Relaxed structures from a DFT study of Pt on W's site at the stacking fault on (110) in WSi2 (I4/mmm)

They can include metastable forms and reference structures, such as a clean host or a free molecule. Learned potentials proposed many of the starting structures, and made any amorphous part.

A guest at one site (PtSi88W43), relaxed in r2SCAN:
132
Lattice="9.0289 0 0 4.4602 7.8503 0 -2.2572 0 24.9182" pbc="T T T"
Si 1.07 0.622 1.17
Si 5.635 0.627 1.153
W 7.887 1.963 1.165
Si 5.675 3.302 1.17
Si 10.14 3.296 1.153
Si 3.329 4.588 1.152
Si 7.863 4.575 1.164
W 5.603 5.888 1.165
W 10.117 5.888 1.16
Si 7.875 7.186 1.153
Si 12.371 7.199 1.164
Pt 3.376 1.96 1.336
W 0.01 0.006 3.435
Si 6.763 1.31 3.442
Si 9.01 2.615 3.442
W 6.734 3.919 3.435
Si 4.48 5.233 3.442
Si 9.001 5.238 3.444
Si 6.724 6.542 3.442
Si 11.232 6.537 3.444
Si 2.249 1.309 3.515
Si 4.496 2.616 3.515
W 2.223 3.938 3.454
W 8.982 7.838 3.455
Si 1.104 0.642 5.73
Si 5.629 0.643 5.719
W 3.372 1.962 5.726
W 7.887 1.962 5.715
Si 5.641 3.282 5.73
Si 10.145 3.282 5.719
Si 3.34 4.576 5.719
Si 7.856 4.572 5.711
W 5.602 5.888 5.716
W 10.117 5.888 5.711
Si 7.865 7.199 5.719
Si 12.378 7.204 5.711
W -0.001 -0.001 7.986
W 4.515 0 7.99
Si 2.261 1.313 7.993
Si 6.774 1.311 7.985
Si 4.484 2.612 7.994
Si 9 2.614 7.984
W 2.231 3.925 7.99
W 6.745 3.925 7.986
Si 4.489 5.238 7.985
Si 9.005 5.238 7.983
Si 6.716 6.537 7.985
Si 11.229 6.537 7.983
Si 1.14 0.646 10.249
Si 5.654 0.646 10.246
W 3.372 1.962 10.244
W 7.887 1.963 10.239
Si 1.091 3.279 10.247
Si 5.605 3.279 10.248
Si 3.37 4.571 10.246
Si 7.886 4.572 10.248
W 5.603 5.888 10.24
W 10.117 5.888 10.241
Si 3.319 7.204 10.247
Si 7.835 7.204 10.247
Si 3.398 0.646 12.473
Si 7.912 0.647 12.472
W 1.114 1.963 12.475
W 5.63 1.962 12.475
Si 3.346 3.28 12.472
Si 7.861 3.279 12.472
Si 5.628 4.572 12.473
Si 10.142 4.572 12.472
W 3.345 5.888 12.475
W 7.859 5.888 12.475
Si 5.576 7.204 12.473
Si 10.09 7.204 12.471
W 2.257 0.001 14.725
W 6.771 0 14.726
Si 0.002 1.313 14.732
Si 4.516 1.313 14.733
Si 2.228 2.613 14.733
Si 6.742 2.613 14.733
W 4.487 3.926 14.726
W 9.001 3.926 14.725
Si 2.232 5.238 14.733
Si 6.747 5.238 14.734
Si 4.458 6.538 14.733
Si 8.972 6.538 14.734
Si -1.147 0.646 16.999
Si 3.368 0.647 17
W 1.115 1.963 16.991
W 5.629 1.963 16.994
Si 3.377 3.279 16.999
Si 7.891 3.279 17
Si 1.083 4.572 17
Si 5.598 4.572 17.001
W 3.345 5.888 16.994
W 7.859 5.888 16.995
Si 5.607 7.204 17
Si 10.121 7.204 17.001
W 6.772 0 19.27
Si 0.004 1.317 19.262
Si 4.517 1.315 19.266
Si 2.226 2.609 19.261
Si 6.742 2.611 19.266
W 4.487 3.925 19.27
W 9.001 3.927 19.263
Si 2.232 5.241 19.266
Si 6.748 5.241 19.27
Si 4.459 6.536 19.266
Si 8.972 6.535 19.27
W 6.718 7.849 19.263
Si -1.144 0.648 21.532
Si 3.375 0.649 21.527
W 1.115 1.963 21.528
W 5.629 1.962 21.537
Si 3.374 3.277 21.532
Si 7.883 3.276 21.527
Si 1.09 4.577 21.527
Si 5.597 4.571 21.54
W 3.345 5.888 21.537
W 7.859 5.887 21.549
Si 5.601 7.199 21.527
Si 10.122 7.205 21.54
W 6.787 0.009 23.819
Si 0.015 1.323 23.785
Si 4.504 1.308 23.799
Si 2.214 2.603 23.785
Si 6.755 2.617 23.799
W 4.471 3.916 23.818
W 8.988 3.949 23.779
Si 2.22 5.232 23.799
Si 6.733 5.232 23.801
Si 4.47 6.543 23.799
Si 8.985 6.543 23.8
W 6.73 7.827 23.78

A guest at one site (PtSi88W43), relaxed in r2SCAN:
132
Lattice="9.0289 0 0 4.4602 7.8503 0 -2.2572 0 24.9182" pbc="T T T"
Si 5.626 0.646 1.215
Si 1.126 0.653 1.177
W 3.362 1.98 1.19
W 7.873 1.955 1.163
Si 5.62 3.269 1.177
Si 10.137 3.272 1.179
Si 3.352 4.578 1.178
Si 7.869 4.581 1.177
W 5.616 5.896 1.163
W 10.127 5.87 1.19
Si 7.864 7.204 1.216
Si 12.363 7.197 1.177
W 0 0 3.442
Si 8.997 2.609 3.442
W 2.23 3.925 3.433
W 6.744 3.925 3.443
Si 4.492 5.241 3.441
W 4.514 0 3.45
Si 2.255 1.316 3.451
Si 6.777 1.316 3.453
Si 4.486 2.614 3.451
Si 9.003 5.235 3.452
Si 6.712 6.533 3.454
Si 11.234 6.534 3.451
Si 1.111 0.647 5.714
Si 5.623 0.645 5.72
W 3.372 1.963 5.72
W 7.887 1.962 5.715
Si 5.633 3.279 5.714
Si 10.15 3.279 5.711
Si 3.34 4.57 5.711
Si 7.856 4.571 5.714
W 5.602 5.887 5.715
W 10.117 5.887 5.72
Si 7.866 7.205 5.72
Si 12.379 7.203 5.714
W 0 0 7.987
W 4.515 0 7.99
Si 2.26 1.312 7.982
Si 6.775 1.312 7.984
Si 4.485 2.613 7.982
Si 9 2.613 7.982
W 2.231 3.925 7.986
W 6.745 3.925 7.987
Si 4.49 5.237 7.982
Si 9.005 5.237 7.983
Si 6.715 6.537 7.984
Si 11.229 6.538 7.982
Si 1.141 0.646 10.244
Si 5.655 0.646 10.244
W 3.372 1.962 10.24
W 7.888 1.963 10.238
Si 1.091 3.279 10.243
Si 5.604 3.279 10.244
Si 3.37 4.571 10.243
Si 7.886 4.571 10.244
W 5.602 5.888 10.238
W 10.117 5.887 10.24
Si 3.32 7.204 10.244
Si 7.834 7.204 10.244
Si 3.398 0.646 12.469
Si 7.912 0.647 12.469
W 1.114 1.963 12.473
W 5.629 1.963 12.474
Si 3.346 3.28 12.469
Si 7.862 3.279 12.47
Si 5.628 4.572 12.469
Si 10.141 4.571 12.47
W 3.344 5.887 12.475
W 7.86 5.888 12.473
Si 5.576 7.204 12.469
Si 10.091 7.204 12.469
W 2.257 0 14.723
W 6.771 0 14.726
Si 0.003 1.313 14.731
Si 4.517 1.313 14.729
Si 2.227 2.613 14.73
Si 6.742 2.613 14.731
W 4.487 3.925 14.726
W 9.001 3.925 14.727
Si 2.232 5.238 14.731
Si 6.747 5.238 14.731
Si 4.457 6.538 14.729
Si 8.972 6.538 14.731
Si -1.147 0.647 16.999
Si 3.366 0.645 16.993
W 1.114 1.963 16.993
W 5.629 1.963 16.998
Si 3.376 3.279 16.999
Si 7.892 3.28 17.002
Si 1.082 4.571 17.002
Si 5.598 4.572 16.999
W 3.345 5.888 16.998
W 7.86 5.887 16.993
Si 5.609 7.206 16.993
Si 10.121 7.204 16.999
W 2.257 0 19.263
W 6.772 0 19.27
Si -0.002 1.317 19.261
Si 4.52 1.317 19.259
Si 2.228 2.615 19.261
Si 6.74 2.609 19.271
W 4.487 3.925 19.27
W 9.002 3.925 19.28
Si 2.234 5.242 19.271
Si 6.746 5.236 19.261
Si 4.455 6.534 19.26
Si 8.976 6.534 19.261
Si 3.368 0.647 21.497
Si -1.132 0.654 21.536
W 1.104 1.98 21.523
W 5.616 1.955 21.55
Si 3.363 3.269 21.536
Si 7.879 3.272 21.535
Si 1.095 4.578 21.534
Si 5.611 4.581 21.536
W 3.358 5.895 21.55
W 7.869 5.87 21.523
Si 5.606 7.204 21.498
Si 10.106 7.197 21.536
Pt 2.257 0 23.816
W 6.772 0 23.816
Si -0.01 1.338 23.816
Si 4.56 1.34 23.816
Si 2.214 2.633 23.815
Si 6.746 2.613 23.816
W 4.487 3.925 23.816
W 9.002 3.925 23.816
Si 2.228 5.238 23.816
Si 6.761 5.218 23.816
Si 4.414 6.51 23.815
Si 8.985 6.512 23.815

A guest at one site (PtSi88W43), relaxed in r2SCAN:
132
Lattice="9.0289 0 0 4.4602 7.8503 0 -2.2572 0 24.9182" pbc="T T T"
Si 1.115 0.649 1.165
Si 5.631 0.649 1.167
W 3.374 1.963 1.17
W 7.889 1.964 1.172
Si 5.633 3.278 1.166
Si 10.146 3.278 1.167
Si 3.346 4.575 1.167
Si 7.861 4.575 1.166
W 5.604 5.889 1.172
W 10.119 5.889 1.174
Si 7.863 7.203 1.167
Si 12.376 7.202 1.166
W 0.001 0 3.44
W 4.516 0.002 3.441
Si 2.261 1.315 3.423
Si 6.776 1.315 3.433
Si 4.487 2.612 3.423
Si 9.001 2.612 3.433
W 2.233 3.925 3.441
W 6.748 3.927 3.441
Si 4.49 5.241 3.433
Si 9.005 5.241 3.435
Si 6.719 6.536 3.433
Si 11.232 6.536 3.435
Si 1.102 0.642 5.678
Si 5.635 0.644 5.694
W 3.374 1.963 5.706
W 7.888 1.964 5.713
Si 5.646 3.285 5.678
Si 10.142 3.282 5.694
Si 3.343 4.58 5.695
Si 7.859 4.571 5.708
W 5.604 5.888 5.711
W 10.118 5.889 5.714
Si 7.866 7.197 5.695
Si 12.378 7.205 5.708
Si 2.225 1.302 7.875
Si 4.522 2.624 7.874
W 0.007 0.013 7.989
Si 6.777 1.312 7.987
Si 9 2.614 7.987
W 2.223 3.933 7.98
W 6.739 3.913 7.991
Si 4.488 5.238 7.967
Si 9.002 5.232 7.974
Si 6.721 6.539 7.966
Si 11.235 6.545 7.973
W 8.986 7.843 7.98
Pt 3.372 1.965 9.934
Si 3.381 4.607 10.207
W 5.605 5.89 10.225
Si 7.828 7.172 10.205
Si 1.14 0.639 10.289
Si 5.683 0.641 10.265
W 7.89 1.964 10.272
Si 1.066 3.286 10.267
Si 5.607 3.288 10.291
Si 7.875 4.575 10.256
W 10.12 5.889 10.26
Si 3.335 7.203 10.255
Si 7.926 0.617 12.505
Si 3.364 0.707 12.506
W 1.103 1.929 12.539
W 5.646 2 12.539
Si 3.385 3.221 12.504
Si 7.852 3.312 12.505
Si 10.159 4.55 12.493
Si 5.623 4.567 12.499
W 3.348 5.846 12.478
W 7.859 5.934 12.477
Si 5.587 7.213 12.498
Si 10.079 7.23 12.493
W 9.003 3.943 14.739
W 11.236 7.837 14.739
W 2.254 0.001 14.758
Si -0.007 1.322 14.76
Si 4.518 1.309 14.771
Si 2.231 2.62 14.77
Si 6.756 2.607 14.76
W 4.495 3.928 14.756
Si 2.238 5.236 14.753
Si 6.749 5.247 14.753
Si 4.46 6.533 14.752
Si 8.971 6.544 14.753
Si -1.145 0.646 17.026
Si 3.369 0.648 17.028
W 1.114 1.966 17.016
W 5.635 1.963 17.016
Si 3.38 3.281 17.028
Si 7.894 3.283 17.026
Si 1.088 4.575 17.027
Si 5.601 4.575 17.025
W 3.346 5.89 17.02
W 7.863 5.888 17.02
Si 5.608 7.204 17.026
Si 10.121 7.204 17.027
W 2.258 0.003 19.287
W 6.773 0.001 19.288
Si 0.003 1.316 19.29
Si 4.518 1.316 19.29
Si 2.23 2.612 19.29
Si 6.746 2.612 19.29
W 4.49 3.926 19.288
W 9.005 3.927 19.288
Si 2.234 5.241 19.29
Si 6.749 5.241 19.29
Si 4.46 6.537 19.29
Si 8.975 6.537 19.291
Si -1.141 0.65 21.555
Si 3.373 0.65 21.556
W 1.117 1.964 21.555
W 5.632 1.964 21.556
Si 3.376 3.278 21.555
Si 7.89 3.278 21.556
Si 1.089 4.575 21.556
Si 5.604 4.575 21.556
W 3.347 5.889 21.556
W 7.861 5.889 21.556
Si 5.605 7.203 21.557
Si 10.12 7.203 21.556
W 2.259 0.001 23.823
W 6.773 0.001 23.823
Si 0.003 1.316 23.82
Si 4.517 1.316 23.821
Si 2.231 2.612 23.819
Si 6.745 2.612 23.82
W 4.489 3.926 23.823
W 9.004 3.926 23.822
Si 2.233 5.241 23.821
Si 6.748 5.241 23.821
Si 4.461 6.537 23.82
Si 8.975 6.537 23.821

A guest at one site (PtSi88W43), relaxed in r2SCAN:
132
Lattice="9.0289 0 0 4.4602 7.8503 0 -2.2572 0 24.9182" pbc="T T T"
Si 1.116 0.648 1.139
Si 12.376 7.201 1.139
Si 5.629 0.648 1.152
W 3.376 1.963 1.155
W 7.888 1.961 1.153
Si 5.633 3.277 1.155
Si 10.146 3.277 1.152
Si 3.346 4.572 1.152
Si 7.858 4.572 1.154
W 5.603 5.888 1.153
W 10.116 5.886 1.155
Si 7.862 7.2 1.152
W 0.001 -0.001 3.405
W 4.515 -0.001 3.428
Si 2.273 1.321 3.393
Si 6.769 1.32 3.417
Si 4.489 2.611 3.429
Si 8.998 2.618 3.416
W 2.231 3.925 3.428
W 6.746 3.924 3.424
Si 4.492 5.231 3.416
Si 9.002 5.238 3.429
Si 6.722 6.529 3.417
Si 11.218 6.528 3.393
Si 1.149 0.67 5.565
Si 12.341 7.179 5.564
Si 5.634 0.651 5.703
W 3.369 1.957 5.71
W 7.879 1.978 5.681
Si 5.638 3.28 5.704
Si 10.14 3.274 5.703
Si 3.35 4.575 5.703
Si 7.853 4.569 5.704
W 5.611 5.872 5.681
W 10.121 5.892 5.71
Si 7.856 7.198 5.702
Pt 4.461 7.849 7.582
Si 2.284 1.328 7.978
Si 6.793 1.316 7.999
Si 4.487 2.619 7.986
Si 8.993 2.588 8.007
W 2.231 3.924 7.975
W 6.745 3.924 8.012
Si 9.003 5.23 7.986
Si 4.498 5.26 8.007
Si 6.698 6.533 7.999
Si 11.207 6.521 7.978
W 8.975 7.849 7.996
W 3.351 1.951 10.243
W 10.141 5.9 10.243
Si 1.071 0.648 10.265
Si 5.678 0.645 10.263
W 7.907 1.993 10.306
Si 1.088 3.262 10.262
Si 5.581 3.277 10.263
Si 3.374 4.588 10.263
Si 7.91 4.572 10.263
W 5.584 5.857 10.307
Si 3.391 7.202 10.264
Si 7.812 7.205 10.263
Si 3.395 0.646 12.485
Si 7.911 0.64 12.504
W 1.117 1.972 12.503
W 5.614 1.959 12.492
Si 3.343 3.277 12.486
Si 7.846 3.285 12.491
Si 5.645 4.564 12.492
Si 10.146 4.573 12.486
W 3.343 5.878 12.504
W 7.875 5.89 12.491
Si 5.579 7.21 12.505
Si 10.095 7.204 12.484
W 6.771 0.002 14.745
Si 4.515 1.312 14.744
Si 2.228 2.614 14.745
Si 6.741 2.612 14.745
W 4.49 3.926 14.741
W 9 3.925 14.741
Si 2.233 5.236 14.745
Si 6.75 5.238 14.745
Si 8.975 6.538 14.745
W 6.719 7.849 14.745
Si 0.003 1.312 14.751
Si 4.458 6.538 14.751
Si -1.145 0.647 17.012
Si 3.37 0.647 17.014
W 1.117 1.962 17.008
W 5.63 1.962 17.007
Si 3.377 3.278 17.011
Si 7.892 3.279 17.01
Si 1.084 4.571 17.011
Si 5.599 4.571 17.01
W 3.345 5.887 17.008
W 7.86 5.888 17.008
Si 5.607 7.203 17.012
Si 10.121 7.203 17.013
W 2.258 0 19.276
Si 0.003 1.314 19.275
Si 4.518 1.315 19.276
Si 2.229 2.61 19.276
Si 6.744 2.61 19.276
W 4.489 3.925 19.275
W 9.002 3.924 19.275
Si 2.233 5.239 19.276
Si 6.747 5.239 19.275
Si 4.459 6.535 19.276
Si 8.973 6.535 19.276
W 11.233 7.85 19.275
Si -1.142 0.648 21.539
Si 3.372 0.648 21.54
W 1.117 1.962 21.541
W 5.631 1.962 21.54
Si 3.375 3.277 21.54
Si 7.889 3.276 21.54
Si 1.088 4.573 21.54
Si 5.602 4.573 21.54
W 3.346 5.887 21.541
W 7.86 5.887 21.541
Si 5.604 7.201 21.54
Si 10.119 7.201 21.539
W 2.258 -0.001 23.807
W 6.773 -0.001 23.803
Si 0.004 1.314 23.803
Si 4.517 1.314 23.805
Si 2.231 2.611 23.803
Si 6.744 2.61 23.805
W 4.488 3.924 23.806
W 9.003 3.924 23.807
Si 2.233 5.238 23.805
Si 6.746 5.238 23.803
Si 4.46 6.535 23.805
Si 8.973 6.535 23.803

A guest at one site (PtSi88W43), relaxed in r2SCAN:
132
Lattice="9.0289 0 0 4.4602 7.8503 0 -2.2572 0 24.9182" pbc="T T T"
Si 1.106 0.646 1.142
Si 5.638 3.284 1.142
Si 5.633 0.647 1.154
W 3.373 1.966 1.154
W 7.887 1.965 1.165
Si 10.141 3.283 1.154
Si 3.344 4.582 1.154
Si 7.859 4.576 1.163
W 5.603 5.89 1.165
W 10.117 5.89 1.168
Si 7.862 7.199 1.154
Si 12.375 7.205 1.163
W 0.009 0.009 3.443
Si 2.244 1.309 3.354
Si 6.763 1.313 3.433
Si 4.5 2.622 3.354
Si 9.011 2.618 3.433
W 2.222 3.942 3.423
W 6.736 3.922 3.443
Si 4.481 5.236 3.434
Si 9.001 5.241 3.43
Si 6.724 6.545 3.435
Si 11.233 6.54 3.43
W 8.983 7.839 3.423
Pt 3.372 1.963 5.511
Si 1.066 0.624 5.707
Si 5.628 0.63 5.719
W 7.887 1.965 5.717
Si 5.68 3.307 5.707
Si 10.146 3.3 5.719
Si 3.326 4.586 5.722
Si 7.86 4.578 5.71
W 5.602 5.891 5.717
W 10.117 5.89 5.721
Si 7.88 7.194 5.722
Si 12.374 7.203 5.71
W 0.011 0.011 7.979
Si 2.282 1.325 8.009
Si 6.761 1.309 7.992
Si 4.464 2.606 8.008
Si 9.013 2.622 7.992
W 2.223 3.949 8.026
W 6.733 3.92 7.979
Si 4.478 5.232 7.994
Si 8.99 5.235 7.994
Si 6.727 6.55 7.994
Si 11.244 6.547 7.993
W 8.983 7.833 8.026
W 7.888 1.966 10.239
Si 7.879 4.572 10.248
W 5.604 5.891 10.242
W 10.117 5.891 10.233
Si 3.326 7.21 10.247
Si 5.663 0.648 10.26
Si 1.14 0.651 10.255
W 3.373 1.965 10.27
Si 1.083 3.284 10.26
Si 5.605 3.281 10.254
Si 3.375 4.578 10.259
Si 7.831 7.203 10.26
Si 3.402 0.647 12.482
Si 7.911 0.651 12.477
W 1.111 1.969 12.482
W 5.633 1.963 12.481
Si 3.343 3.284 12.482
Si 7.862 3.281 12.477
Si 5.629 4.574 12.479
Si 10.14 4.579 12.48
W 3.343 5.893 12.481
W 7.861 5.889 12.483
Si 5.575 7.208 12.479
Si 10.094 7.203 12.479
W 2.257 0.003 14.731
W 6.772 0.003 14.734
Si 0.001 1.316 14.74
Si 4.517 1.316 14.74
Si 2.228 2.616 14.739
Si 6.743 2.616 14.74
W 4.487 3.928 14.731
W 9.002 3.928 14.734
Si 2.232 5.241 14.74
Si 6.747 5.24 14.741
Si 4.458 6.542 14.74
Si 8.973 6.541 14.74
Si -1.146 0.65 17.008
Si 3.368 0.65 17.008
W 1.115 1.965 17
W 5.63 1.966 17
Si 3.377 3.282 17.008
Si 7.891 3.282 17.008
Si 1.084 4.575 17.008
Si 5.598 4.575 17.008
W 3.346 5.89 17
W 7.859 5.891 17
Si 5.607 7.207 17.008
Si 10.121 7.207 17.007
W 2.258 0.003 19.271
W 6.772 0.003 19.272
Si 0.002 1.318 19.273
Si 4.517 1.318 19.274
Si 2.229 2.613 19.273
Si 6.742 2.613 19.274
W 4.488 3.928 19.273
W 9.002 3.928 19.271
Si 2.233 5.243 19.274
Si 6.747 5.243 19.274
Si 4.458 6.538 19.274
Si 8.972 6.538 19.274
Si -1.144 0.651 21.539
Si 3.371 0.651 21.54
W 1.115 1.966 21.538
W 5.63 1.965 21.542
Si 3.375 3.28 21.539
Si 7.888 3.28 21.541
Si 1.087 4.576 21.541
Si 5.602 4.577 21.54
W 3.345 5.891 21.542
W 7.86 5.891 21.542
Si 5.604 7.205 21.541
Si 10.118 7.205 21.54
W 2.257 0.003 23.808
W 6.771 0.002 23.812
Si 0.002 1.318 23.799
Si 4.516 1.316 23.808
Si 2.228 2.613 23.799
Si 6.743 2.614 23.808
W 4.488 3.928 23.812
W 9.002 3.928 23.808
Si 2.231 5.243 23.808
Si 6.747 5.243 23.811
Si 4.459 6.538 23.808
Si 8.973 6.538 23.81

A guest at one site (PtSi88W43), relaxed in r2SCAN:
132
Lattice="9.0289 0 0 4.4602 7.8503 0 -2.2572 0 24.9182" pbc="T T T"
Pt 3.368 1.97 0.98
Si 1.066 0.627 1.154
Si 5.63 0.634 1.171
W 7.884 1.967 1.161
Si 5.671 3.307 1.154
Si 10.136 3.301 1.171
Si 3.326 4.593 1.17
Si 7.859 4.58 1.16
W 5.599 5.892 1.161
W 10.114 5.892 1.165
Si 7.871 7.193 1.172
Si 12.368 7.204 1.16
W 0.012 0.013 3.425
Si 6.759 1.313 3.444
Si 9.008 2.62 3.444
W 6.726 3.921 3.426
Si 4.475 5.237 3.444
Si 8.989 5.237 3.442
Si 6.723 6.547 3.444
Si 11.238 6.547 3.442
Si 2.272 1.328 3.458
Si 4.466 2.604 3.457
W 2.214 3.952 3.465
W 8.985 7.831 3.466
Si 1.108 0.65 5.71
Si 5.626 0.651 5.716
W 3.369 1.967 5.721
W 7.884 1.967 5.71
Si 5.631 3.283 5.71
Si 10.141 3.282 5.716
Si 3.34 4.579 5.716
Si 7.849 4.574 5.702
W 5.599 5.892 5.711
W 10.114 5.892 5.698
Si 7.858 7.205 5.716
Si 12.379 7.21 5.702
W -0.003 0.004 7.978
W 4.513 0.003 7.984
Si 2.258 1.317 7.983
Si 6.771 1.315 7.977
Si 4.481 2.616 7.983
Si 8.997 2.618 7.977
W 2.227 3.93 7.985
W 6.741 3.929 7.978
Si 4.486 5.242 7.977
Si 9.002 5.242 7.973
Si 6.713 6.542 7.977
Si 11.226 6.541 7.973
Si 1.137 0.65 10.24
Si 5.651 0.65 10.238
W 3.369 1.966 10.237
W 7.885 1.967 10.233
Si 1.087 3.283 10.238
Si 5.602 3.283 10.239
Si 3.367 4.575 10.238
Si 7.883 4.575 10.238
W 5.6 5.892 10.234
W 10.114 5.892 10.234
Si 3.316 7.208 10.237
Si 7.832 7.208 10.238
Si 3.395 0.65 12.464
Si 7.909 0.651 12.463
W 1.111 1.967 12.469
W 5.626 1.966 12.468
Si 3.342 3.284 12.463
Si 7.857 3.283 12.463
Si 5.625 4.576 12.463
Si 10.139 4.575 12.463
W 3.341 5.892 12.468
W 7.856 5.892 12.468
Si 5.573 7.208 12.463
Si 10.087 7.208 12.462
W 2.253 0.004 14.718
W 6.768 0.004 14.719
Si -0.002 1.317 14.723
Si 4.513 1.317 14.724
Si 2.225 2.617 14.723
Si 6.739 2.617 14.724
W 4.484 3.93 14.719
W 8.998 3.93 14.718
Si 2.229 5.242 14.724
Si 6.744 5.242 14.725
Si 4.454 6.542 14.724
Si 8.968 6.542 14.724
Si -1.151 0.65 16.99
Si 3.364 0.651 16.992
W 1.111 1.967 16.984
W 5.626 1.967 16.987
Si 3.374 3.284 16.99
Si 7.888 3.283 16.991
Si 1.08 4.576 16.992
Si 5.595 4.576 16.991
W 3.342 5.892 16.987
W 7.856 5.892 16.988
Si 5.603 7.208 16.991
Si 10.117 7.208 16.99
Si 2.223 2.614 19.25
W 2.254 0.005 19.257
W 6.768 0.004 19.261
Si 0 1.32 19.25
Si 4.513 1.319 19.258
Si 6.739 2.615 19.258
W 4.484 3.93 19.261
W 8.999 3.93 19.257
Si 2.228 5.245 19.258
Si 6.744 5.245 19.261
Si 4.455 6.539 19.259
Si 8.968 6.539 19.261
Si -1.154 0.649 21.512
Si 3.372 0.649 21.523
W 1.111 1.967 21.521
W 5.626 1.967 21.532
Si 3.377 3.285 21.511
Si 7.88 3.285 21.523
Si 1.082 4.583 21.523
Si 5.598 4.578 21.531
W 3.342 5.892 21.532
W 7.856 5.892 21.535
Si 5.601 7.201 21.523
Si 10.115 7.207 21.531
Si -0.015 1.312 23.726
Si 2.238 2.623 23.726
W 6.778 0.01 23.809
Si 4.501 1.314 23.801
Si 6.75 2.62 23.8
W 4.473 3.923 23.808
W 8.99 3.943 23.788
Si 2.218 5.237 23.8
Si 6.739 5.242 23.799
Si 4.465 6.547 23.8
Si 8.973 6.542 23.798
W 6.722 7.841 23.789

A guest at one site (PtSi88W43), relaxed in r2SCAN:
132
Lattice="9.0289 0 0 4.4602 7.8503 0 -2.2572 0 24.9182" pbc="T T T"
Si 5.61 0.638 1.2
Si 1.123 0.653 1.187
W 3.356 1.984 1.207
W 7.868 1.952 1.168
Si 5.616 3.268 1.188
Si 10.13 3.269 1.186
Si 3.353 4.579 1.185
Si 7.866 4.579 1.188
W 5.615 5.896 1.168
W 10.127 5.863 1.208
Si 7.872 7.209 1.202
Si 12.36 7.194 1.188
Si 8.992 2.607 3.447
W 2.226 3.924 3.438
Si 4.49 5.241 3.446
Si 2.252 1.313 3.46
Si 6.771 1.314 3.454
Si 4.484 2.612 3.46
W 6.741 3.924 3.45
Si 8.998 5.235 3.46
Si 6.711 6.534 3.454
Si 11.23 6.535 3.46
W 4.457 7.849 3.45
W 8.971 7.849 3.46
Si 1.108 0.645 5.72
Si 5.619 0.643 5.725
W 3.368 1.962 5.727
W 7.883 1.961 5.721
Si 5.63 3.277 5.72
Si 10.146 3.278 5.716
Si 3.336 4.569 5.716
Si 7.853 4.57 5.72
W 5.599 5.886 5.721
W 10.114 5.885 5.727
Si 7.863 7.204 5.725
Si 12.375 7.202 5.72
Si 2.257 1.311 7.987
Si 6.771 1.311 7.988
Si 4.481 2.611 7.987
Si 8.996 2.611 7.986
W 2.227 3.924 7.992
W 6.741 3.924 7.994
Si 4.487 5.236 7.986
Si 9.001 5.236 7.988
Si 6.711 6.536 7.988
Si 11.226 6.536 7.987
W 4.457 7.849 7.994
W 8.972 7.849 7.997
Si 1.138 0.645 10.248
Si 5.652 0.645 10.248
W 3.369 1.961 10.246
W 7.884 1.962 10.244
Si 1.087 3.278 10.247
Si 5.6 3.277 10.248
Si 3.366 4.57 10.247
Si 7.883 4.569 10.249
W 5.599 5.886 10.244
W 10.114 5.886 10.246
Si 3.316 7.202 10.248
Si 7.831 7.203 10.248
Si 3.394 0.645 12.473
Si 7.909 0.645 12.473
W 1.111 1.962 12.478
W 5.626 1.961 12.479
Si 3.342 3.278 12.472
Si 7.859 3.278 12.474
Si 5.625 4.57 12.473
Si 10.138 4.569 12.474
W 3.341 5.886 12.479
W 7.856 5.886 12.478
Si 5.573 7.203 12.472
Si 10.087 7.203 12.473
Si -0.001 1.311 14.734
Si 4.514 1.312 14.732
Si 2.224 2.612 14.734
Si 6.739 2.612 14.734
W 4.484 3.924 14.73
W 8.998 3.924 14.731
Si 2.228 5.236 14.733
Si 6.744 5.236 14.734
Si 4.453 6.537 14.732
Si 8.969 6.536 14.734
W 6.714 7.849 14.726
W 11.228 7.849 14.73
Si -1.15 0.646 17.002
Si 3.363 0.644 16.994
W 1.112 1.961 16.997
W 5.627 1.962 17.001
Si 3.373 3.278 17.002
Si 7.889 3.278 17.005
Si 1.079 4.569 17.005
Si 5.595 4.57 17.002
W 3.341 5.886 17.001
W 7.856 5.887 16.997
Si 5.605 7.204 16.994
Si 10.118 7.202 17.002
Si -0.005 1.317 19.267
Si 4.52 1.317 19.255
Si 2.223 2.614 19.266
Si 6.739 2.609 19.275
W 4.484 3.923 19.275
W 8.999 3.924 19.279
Si 2.229 5.239 19.274
Si 6.745 5.234 19.267
Si 4.448 6.53 19.255
Si 8.973 6.53 19.266
W 6.714 7.849 19.265
W 11.229 7.849 19.275
Si -1.136 0.652 21.544
Si 3.38 0.654 21.471
W 1.104 1.974 21.532
Si 3.361 3.269 21.544
Si 7.882 3.274 21.543
Si 1.086 4.574 21.542
Si 5.607 4.579 21.544
W 7.863 5.873 21.532
Si 5.588 7.194 21.471
Si 10.104 7.196 21.545
W 5.616 1.955 21.552
W 3.352 5.892 21.552
Pt 2.253 0.001 23.646
Si -0.008 1.333 23.833
Si 4.556 1.338 23.816
Si 2.211 2.625 23.833
Si 6.744 2.612 23.822
W 4.484 3.924 23.822
W 8.998 3.924 23.826
Si 2.224 5.236 23.822
Si 6.757 5.224 23.834
Si 4.412 6.509 23.815
Si 8.975 6.515 23.833
W 11.228 7.849 23.822
